Relaxed point defects in Ti6ON5 (C2/m)

Each is one defect in a periodic cell, named by the atoms that it adds and removes. Nearby atoms may have rearranged, and its site needn't be the most stable one. Unless it was free, the lattice is the bulk crystal's, which may come from another functional.

One Ti vacancy (N40O8Ti47), relaxed in r2SCAN:
95
Lattice="3.4665 0 -9.7909 -10.3928 0 -0.0086 5.1964 9.0089 0.0043" pbc="T T T"
O 3.462 0.004 -9.787
N -4.335 1.499 -9.791
N 0.876 1.492 -9.786
N 3.47 3.012 -9.784
N -1.729 5.995 -9.793
N 3.464 5.985 -9.787
Ti -3.365 2.936 -8.579
Ti 1.752 6.122 -8.557
Ti -3.552 0.019 -8.491
Ti -6.03 1.612 -8.478
Ti -0.802 1.577 -8.536
Ti 1.823 2.899 -8.474
Ti -0.936 4.507 -8.497
Ti 4.221 4.481 -8.455
Ti -3.421 6.066 -8.539
Ti -0.831 7.441 -8.545
Ti 4.363 7.426 -8.533
Ti 6.822 8.945 -8.511
N 2.584 1.447 -7.379
N -5.146 3.027 -7.391
N 2.579 4.539 -7.379
N -5.2 0.006 -7.343
N 0.007 0.001 -7.342
N -2.604 1.484 -7.34
N 0.015 3.025 -7.339
N -2.602 4.499 -7.343
N 0.009 5.978 -7.339
N 5.198 5.977 -7.343
N -2.597 7.541 -7.339
N 2.598 7.521 -7.336
Ti -6.864 0.081 -6.198
Ti -1.775 2.931 -6.153
Ti -4.301 4.462 -6.207
Ti 1.002 4.47 -6.205
Ti -1.772 6.084 -6.163
Ti 3.548 9.008 -6.202
Ti -4.431 1.591 -6.148
Ti 0.889 1.607 -6.121
Ti 3.44 6.024 -6.136
Ti 0.825 7.429 -6.143
Ti 6.022 7.436 -6.146
O -3.466 -0.001 -4.899
N -6.035 1.45 -4.876
N -0.858 1.493 -4.905
N -3.465 3.014 -4.904
N 1.678 3.016 -4.868
O -0.877 4.502 -4.89
N -3.461 6 -4.904
N 1.732 5.991 -4.9
N -0.865 7.519 -4.899
N 4.332 7.52 -4.899
O -3.463 9.003 -4.897
O -6.012 4.587 -4.845
Ti -7.744 1.587 -3.711
Ti -2.559 1.576 -3.652
Ti -5.21 2.925 -3.723
Ti 2.522 4.45 -3.667
Ti -5.155 6.084 -3.652
Ti -0.084 0.009 -3.594
Ti -0.003 2.935 -3.61
Ti -2.683 4.513 -3.592
Ti 0.042 6.063 -3.643
Ti -2.54 7.438 -3.64
Ti 2.652 7.432 -3.636
Ti -0.063 8.974 -3.578
N -6.923 0.011 -2.461
N -4.334 1.487 -2.466
N 0.873 1.484 -2.456
N -6.933 3.024 -2.465
N -4.333 4.499 -2.46
N 0.876 4.497 -2.452
N 3.463 5.977 -2.455
N -4.323 7.546 -2.45
N -1.733 0.002 -2.448
N -1.758 3.028 -2.436
N -1.732 5.979 -2.449
N 0.874 7.507 -2.439
Ti -8.576 0.01 -1.309
Ti -6.1 1.581 -1.277
Ti -3.508 2.926 -1.254
Ti 1.691 2.93 -1.259
Ti -5.974 4.522 -1.311
Ti -0.797 4.506 -1.303
Ti -3.499 6.085 -1.253
Ti 1.696 6.071 -1.254
Ti -0.91 7.435 -1.255
Ti 1.815 8.996 -1.303
Ti -0.909 1.571 -1.249
Ti 4.3 7.444 -1.246
O -5.194 0.001 -0.004
N -5.174 3.011 -0.021
O -7.785 4.494 -0.014
O -2.6 4.514 -0.001
N -2.606 7.545 -0.009
N 2.586 7.491 -0.013

One N vacancy (N39O8Ti48), relaxed in r2SCAN:
95
Lattice="3.4665 0 -9.7909 -10.3928 0 -0.0086 5.1964 9.0089 0.0043" pbc="T T T"
N -4.346 1.497 -9.794
O 0.866 4.507 -9.79
Ti -0.816 1.572 -8.554
Ti -3.544 0.008 -8.507
Ti 1.653 0.006 -8.489
Ti -6.019 1.513 -8.537
Ti -3.427 2.932 -8.541
Ti 1.719 2.956 -8.531
Ti -0.942 4.497 -8.499
Ti 4.302 4.547 -8.474
Ti -3.436 6.069 -8.543
Ti 1.778 6.073 -8.529
Ti -0.819 7.445 -8.543
Ti 4.368 7.434 -8.545
N 2.603 1.49 -7.36
N -5.207 3.024 -7.363
N 2.611 4.496 -7.361
N -2.6 7.531 -7.35
N -2.591 1.476 -7.35
N -0.002 3.023 -7.34
N -2.592 4.503 -7.35
N 0 5.984 -7.349
N 5.196 5.984 -7.331
N 2.6 7.533 -7.346
N 0.003 9.008 -7.339
N 5.196 9.005 -7.342
Ti -6.857 0.009 -6.202
Ti -4.379 1.577 -6.169
Ti 0.845 1.571 -6.163
Ti -1.776 2.931 -6.152
Ti 3.421 2.932 -6.161
Ti -4.247 4.497 -6.203
Ti 0.951 4.507 -6.199
Ti -1.767 6.079 -6.157
Ti 3.421 6.059 -6.157
Ti 0.829 7.439 -6.153
Ti 3.546 9.005 -6.192
Ti 6.018 7.429 -6.149
O -3.463 0.004 -4.9
N -6.068 1.493 -4.903
N -0.858 1.493 -4.897
N -3.463 3.007 -4.9
N 1.733 3.015 -4.895
O -0.864 4.501 -4.894
O 4.33 4.501 -4.897
N -3.463 5.993 -4.9
N 1.733 6 -4.895
N -0.862 7.515 -4.899
N 4.329 7.515 -4.892
O -3.463 8.997 -4.9
Ti -0.069 0.009 -3.597
Ti -7.771 1.571 -3.636
Ti -2.547 1.577 -3.63
Ti -5.151 2.931 -3.648
Ti 0.046 2.932 -3.63
Ti -2.679 4.497 -3.597
Ti 2.515 4.507 -3.592
Ti -5.159 6.079 -3.642
Ti 0.045 6.059 -3.634
Ti -2.552 7.429 -3.642
Ti 2.638 7.439 -3.638
Ti -0.08 9.005 -3.599
N -6.925 3.023 -2.46
N -1.73 5.984 -2.46
N 3.464 9.008 -2.452
N -4.335 1.476 -2.45
N 0.863 1.49 -2.431
N -1.719 3.024 -2.437
N -4.334 4.503 -2.45
N 0.856 4.496 -2.43
N 3.466 5.984 -2.441
N -4.326 7.531 -2.449
N 0.866 7.533 -2.445
N -1.729 9.005 -2.449
Ti -8.579 0.006 -1.31
Ti -3.383 0.008 -1.292
Ti -0.907 1.513 -1.262
Ti -3.499 2.932 -1.258
Ti 1.747 2.956 -1.26
Ti -5.984 4.497 -1.3
Ti -0.835 4.547 -1.317
Ti -3.49 6.069 -1.256
Ti 1.689 6.073 -1.262
Ti -6.111 1.572 -1.246
Ti -0.902 7.434 -1.246
Ti 4.285 7.445 -1.248
N -2.58 1.497 -0.005
N -5.196 3.013 -0.004
O 2.601 4.507 -0.001
N -5.196 5.999 -0.004
N 0 5.976 0
N -2.595 7.519 -0.002
N 2.595 7.519 0.002
O -5.196 8.998 -0.004
O 0 9.008 0
